Relaxed structures from a DFT study of CH2CHC(O)CHCHCHCH adsorbed on Ni(111)

They can include metastable forms and reference structures, such as a clean host or a free molecule. Learned potentials proposed many of the starting structures, and made any amorphous part.

A slab (C7H7Ni64O, net moment 37.8 μB), relaxed in rev-vdW-DF2 with the first 32 atoms held:
79
Lattice="9.8909 0 0 -4.9455 8.5658 0 0 0 22.5" pbc="T T F"
Ni 0 0 6
Ni 2.473 0 6
Ni 4.946 0 6
Ni 7.418 0 6
Ni -1.236 2.141 6
Ni 1.236 2.141 6
Ni 3.709 2.141 6
Ni 6.182 2.141 6
Ni -2.473 4.283 6
Ni 0 4.283 6
Ni 2.473 4.283 6
Ni 4.946 4.283 6
Ni -3.709 6.424 6
Ni -1.236 6.424 6
Ni 1.236 6.424 6
Ni 3.709 6.424 6
Ni 0 1.428 8.019
Ni 2.473 1.428 8.019
Ni 4.946 1.428 8.019
Ni 7.418 1.428 8.019
Ni -1.236 3.569 8.019
Ni 1.236 3.569 8.019
Ni 3.709 3.569 8.019
Ni 6.182 3.569 8.019
Ni -2.473 5.71 8.019
Ni 0 5.71 8.019
Ni 2.473 5.71 8.019
Ni 4.946 5.71 8.019
Ni -3.709 7.852 8.019
Ni -1.236 7.852 8.019
Ni 1.236 7.852 8.019
Ni 3.709 7.852 8.019
Ni 1.244 0.715 10.041
Ni 6.179 0.702 10.039
Ni 8.669 0.722 10.019
Ni 2.466 2.837 10.042
Ni 4.946 2.845 10.025
Ni 7.441 2.847 10.032
Ni -1.225 4.998 10.039
Ni 1.235 4.987 10.033
Ni 3.716 4.992 10.019
Ni 6.191 4.998 10.015
Ni -2.461 7.146 10.036
Ni -0.002 7.131 10.045
Ni 2.478 7.131 10.016
Ni 4.954 7.154 10.023
Ni 3.723 0.697 10.054
Ni 0.012 2.872 10.067
Ni 6.195 2.147 12.009
Ni 3.748 2.155 12.019
Ni 2.518 4.287 12.005
Ni 4.956 4.276 12.022
Ni 7.396 4.256 12.002
Ni 1.308 6.407 12.005
Ni 3.731 6.406 12.014
Ni 6.143 6.408 11.983
Ni 2.485 8.547 11.992
Ni 8.65 2.147 12.071
Ni 1.257 2.193 12.114
Ni -1.278 6.384 12.092
Ni 4.9 8.541 12.093
Ni -2.472 8.561 12.074
Ni 0.078 8.557 12.109
Ni 0.023 4.352 12.167
C 0.028 1.288 13.459
C 2.478 0.864 14.011
H -0.881 1.719 13.967
C -1.148 7.295 13.999
C -2.434 8 14.006
O -0.025 7.987 13.956
C 1.259 1.649 14.087
C 0.08 5.079 14.057
C -1.136 5.851 14.09
H 3.402 1.368 14.327
H 0.999 5.638 14.286
H -3.328 7.437 14.301
H -2.063 5.362 14.412
H 0.035 4.108 14.565
H 1.279 2.487 14.797

A slab (C7H7Ni64O, net moment 37.5 μB), relaxed in rev-vdW-DF2 with the first 32 atoms held:
79
Lattice="9.8909 0 0 -4.9455 8.5658 0 0 0 22.5" pbc="T T F"
Ni 0 0 6
Ni 2.473 0 6
Ni 4.946 0 6
Ni 7.418 0 6
Ni -1.236 2.141 6
Ni 1.236 2.141 6
Ni 3.709 2.141 6
Ni 6.182 2.141 6
Ni -2.473 4.283 6
Ni 0 4.283 6
Ni 2.473 4.283 6
Ni 4.946 4.283 6
Ni -3.709 6.424 6
Ni -1.236 6.424 6
Ni 1.236 6.424 6
Ni 3.709 6.424 6
Ni 0 1.428 8.019
Ni 2.473 1.428 8.019
Ni 4.946 1.428 8.019
Ni 7.418 1.428 8.019
Ni -1.236 3.569 8.019
Ni 1.236 3.569 8.019
Ni 3.709 3.569 8.019
Ni 6.182 3.569 8.019
Ni -2.473 5.71 8.019
Ni 0 5.71 8.019
Ni 2.473 5.71 8.019
Ni 4.946 5.71 8.019
Ni -3.709 7.852 8.019
Ni -1.236 7.852 8.019
Ni 1.236 7.852 8.019
Ni 3.709 7.852 8.019
Ni 1.243 0.72 10.038
Ni 3.714 0.719 10.027
Ni 6.205 0.704 10.03
Ni 7.429 2.846 10.018
Ni 0.017 2.852 10.019
Ni -1.227 4.99 10.012
Ni 1.258 4.999 10.036
Ni 3.715 5.004 10.046
Ni 6.178 4.989 10.02
Ni -2.467 7.137 10.013
Ni 0.012 7.127 10.019
Ni 2.484 7.131 10.03
Ni 8.676 0.697 10.059
Ni 4.933 2.84 10.051
Ni 2.479 2.856 10.052
Ni 4.949 7.145 10.066
Ni 6.22 2.135 12.01
Ni 8.64 2.159 12.006
Ni -2.457 4.277 12.019
Ni -0.016 4.313 11.983
Ni 4.996 4.268 12.014
Ni -3.665 6.394 12.009
Ni -1.224 6.406 12.013
Ni -2.43 8.51 11.995
Ni 0.012 8.542 11.987
Ni 7.449 0.001 12.078
Ni 3.771 2.077 12.11
Ni 1.2 2.155 12.088
Ni 2.497 4.289 12.075
Ni 3.78 6.448 12.128
Ni 1.212 6.452 12.097
Ni 0.091 0.015 12.182
C 2.37 7.038 13.479
O 3.175 1.853 13.943
C 2.018 2.489 13.99
C 1.994 3.957 13.997
C 3.217 4.697 14.016
H 2.284 8.036 13.993
C 0.69 0.328 14.083
C 0.769 1.767 14.088
C 3.292 6.145 14.101
H 4.112 4.144 14.334
H 1.059 4.452 14.29
H -3.319 8.369 14.319
H -0.113 2.34 14.397
H 4.764 8.471 14.596
H 4.027 6.539 14.817

A slab (C7H7Ni64O, net moment 37.9 μB), relaxed in rev-vdW-DF2 with the first 32 atoms held:
79
Lattice="9.8909 0 0 -4.9455 8.5658 0 0 0 22.5" pbc="T T F"
Ni 0 0 6
Ni 2.473 0 6
Ni 4.946 0 6
Ni 7.418 0 6
Ni -1.236 2.141 6
Ni 1.236 2.141 6
Ni 3.709 2.141 6
Ni 6.182 2.141 6
Ni -2.473 4.283 6
Ni 0 4.283 6
Ni 2.473 4.283 6
Ni 4.946 4.283 6
Ni -3.709 6.424 6
Ni -1.236 6.424 6
Ni 1.236 6.424 6
Ni 3.709 6.424 6
Ni 0 1.428 8.019
Ni 2.473 1.428 8.019
Ni 4.946 1.428 8.019
Ni 7.418 1.428 8.019
Ni -1.236 3.569 8.019
Ni 1.236 3.569 8.019
Ni 3.709 3.569 8.019
Ni 6.182 3.569 8.019
Ni -2.473 5.71 8.019
Ni 0 5.71 8.019
Ni 2.473 5.71 8.019
Ni 4.946 5.71 8.019
Ni -3.709 7.852 8.019
Ni -1.236 7.852 8.019
Ni 1.236 7.852 8.019
Ni 3.709 7.852 8.019
Ni 1.253 0.694 10.044
Ni 3.687 0.69 10.047
Ni 6.196 0.714 10.009
Ni 8.686 0.71 10.031
Ni 4.947 2.836 10.009
Ni 0.013 2.863 10.03
Ni 2.473 2.863 10.036
Ni -1.224 4.997 10.049
Ni 1.235 5.005 10.036
Ni 3.7 4.985 10.036
Ni 6.193 4.986 10.022
Ni 0.018 7.138 10.011
Ni 2.491 7.139 10.023
Ni 7.431 2.878 10.057
Ni -2.46 7.131 10.051
Ni 4.958 7.112 10.064
Ni 4.986 0.055 11.977
Ni 7.45 0.056 12.014
Ni -1.231 2.136 12.018
Ni 1.233 2.109 11.994
Ni 3.722 2.129 12.008
Ni 6.19 2.136 12.02
Ni 4.923 4.211 11.982
Ni 6.132 6.335 12.033
Ni -1.116 6.461 12.028
Ni 0 4.242 12.098
Ni 2.45 4.22 12.123
Ni 7.4 4.259 12.12
Ni 3.698 6.405 12.078
Ni 1.308 6.532 12.071
Ni 4.948 8.554 12.053
Ni 2.459 0 12.199
C 2.364 5.664 13.439
O -2.87 5.589 13.708
C -1.865 6.463 13.907
C 1.534 4.62 14.005
C 0.078 4.725 14.032
C -0.483 6.07 13.972
C -3.463 8.469 14.039
H 3.238 5.983 14.06
C -2.16 7.891 14.091
H -4.333 7.808 14.164
H 0.193 6.873 14.292
H 1.361 0.89 14.493
H -1.342 8.482 14.514
H -0.481 3.952 14.573
H 1.983 3.891 14.695

A slab (C7H7Ni64O, net moment 37.7 μB), relaxed in rev-vdW-DF2 with the first 32 atoms held:
79
Lattice="9.8909 0 0 -4.9455 8.5658 0 0 0 22.5" pbc="T T F"
Ni 0 0 6
Ni 2.473 0 6
Ni 4.946 0 6
Ni 7.418 0 6
Ni -1.236 2.141 6
Ni 1.236 2.141 6
Ni 3.709 2.141 6
Ni 6.182 2.141 6
Ni -2.473 4.283 6
Ni 0 4.283 6
Ni 2.473 4.283 6
Ni 4.946 4.283 6
Ni -3.709 6.424 6
Ni -1.236 6.424 6
Ni 1.236 6.424 6
Ni 3.709 6.424 6
Ni 0 1.428 8.019
Ni 2.473 1.428 8.019
Ni 4.946 1.428 8.019
Ni 7.418 1.428 8.019
Ni -1.236 3.569 8.019
Ni 1.236 3.569 8.019
Ni 3.709 3.569 8.019
Ni 6.182 3.569 8.019
Ni -2.473 5.71 8.019
Ni 0 5.71 8.019
Ni 2.473 5.71 8.019
Ni 4.946 5.71 8.019
Ni -3.709 7.852 8.019
Ni -1.236 7.852 8.019
Ni 1.236 7.852 8.019
Ni 3.709 7.852 8.019
Ni 1.235 0.708 10.02
Ni 3.724 0.707 10.028
Ni 8.66 0.695 10.037
Ni 4.961 2.847 10.039
Ni 7.421 2.842 10.02
Ni 0.004 2.851 10.013
Ni 2.482 2.852 10.014
Ni -1.234 4.992 10.019
Ni 1.245 5.005 10.019
Ni -2.478 7.122 10.03
Ni 2.49 7.131 10.045
Ni 4.946 7.132 10.03
Ni 6.194 0.709 10.051
Ni 3.729 4.991 10.066
Ni 6.172 4.984 10.06
Ni 0.008 7.158 10.051
Ni 2.469 0.001 11.988
Ni -1.18 2.141 11.985
Ni 1.236 2.141 12.013
Ni 3.658 2.137 11.995
Ni -2.426 4.288 12.006
Ni 0.01 4.273 12.021
Ni 2.447 4.263 12.008
Ni -1.238 6.397 12.011
Ni 1.219 6.392 12.014
Ni 0.061 0.006 12.101
Ni 6.234 2.168 12.086
Ni 3.717 6.355 12.126
Ni 6.191 6.396 12.075
Ni 2.488 8.544 12.073
Ni -0.062 8.551 12.11
Ni 4.935 4.199 12.183
C 4.93 7.276 13.481
O 4.987 0.611 13.941
C 7.401 0.575 13.998
C 6.12 1.292 13.989
H 5.837 6.856 13.997
C 2.479 7.711 14.015
C 6.123 2.734 14.089
C 4.919 3.526 14.085
C 3.693 6.919 14.098
H 8.298 1.133 14.291
H 3.995 2.98 14.322
H 1.551 7.215 14.332
H 7.063 3.208 14.398
H 4.993 4.493 14.596
H 3.664 6.082 14.81

A slab (C7H7Ni64O, net moment 37.6 μB), relaxed in rev-vdW-DF2 with the first 32 atoms held:
79
Lattice="9.8909 0 0 -4.9455 8.5658 0 0 0 22.5" pbc="T T F"
Ni 0 0 6
Ni 2.473 0 6
Ni 4.946 0 6
Ni 7.418 0 6
Ni -1.236 2.141 6
Ni 1.236 2.141 6
Ni 3.709 2.141 6
Ni 6.182 2.141 6
Ni -2.473 4.283 6
Ni 0 4.283 6
Ni 2.473 4.283 6
Ni 4.946 4.283 6
Ni -3.709 6.424 6
Ni -1.236 6.424 6
Ni 1.236 6.424 6
Ni 3.709 6.424 6
Ni 0 1.428 8.019
Ni 2.473 1.428 8.019
Ni 4.946 1.428 8.019
Ni 7.418 1.428 8.019
Ni -1.236 3.569 8.019
Ni 1.236 3.569 8.019
Ni 3.709 3.569 8.019
Ni 6.182 3.569 8.019
Ni -2.473 5.71 8.019
Ni 0 5.71 8.019
Ni 2.473 5.71 8.019
Ni 4.946 5.71 8.019
Ni -3.709 7.852 8.019
Ni -1.236 7.852 8.019
Ni 1.236 7.852 8.019
Ni 3.709 7.852 8.019
Ni 6.187 0.723 10.019
Ni 8.661 0.71 10.038
Ni -0.005 2.835 10.046
Ni 2.476 2.847 10.024
Ni 7.428 2.85 10.034
Ni -1.228 4.993 10.014
Ni 1.25 4.992 10.02
Ni 3.73 4.992 10.037
Ni 6.18 4.995 10.03
Ni -2.472 7.135 10.041
Ni 0.009 7.138 10.012
Ni 2.482 7.149 10.021
Ni 4.958 7.144 10.031
Ni 1.251 0.696 10.059
Ni 3.703 0.709 10.053
Ni 4.965 2.868 10.066
Ni 1.276 2.155 12.019
Ni 3.72 2.157 12.018
Ni -2.442 4.298 11.984
Ni 0.034 4.29 12.015
Ni 2.478 4.277 12.017
Ni -1.179 6.403 11.999
Ni 1.242 6.405 12.014
Ni 3.66 6.425 11.978
Ni 0 8.545 11.997
Ni 6.173 2.146 12.071
Ni -1.216 2.189 12.121
Ni 6.183 6.382 12.071
Ni 2.414 8.541 12.085
Ni 4.939 8.564 12.065
Ni 4.943 4.308 12.204
Ni -2.402 8.548 12.151
C 7.429 1.286 13.453
C -0.027 0.82 14.014
H 6.522 1.721 13.961
C -3.687 7.231 13.982
O -2.563 7.931 13.993
C 4.925 7.951 13.976
C 8.659 1.626 14.094
C 5.13 4.875 14.127
C 6.261 5.78 14.055
H 0.903 1.298 14.349
H -2.638 5.384 14.312
H 4.014 7.415 14.266
H 4.163 5.298 14.427
H 5.329 3.914 14.618
H -1.211 2.46 14.809
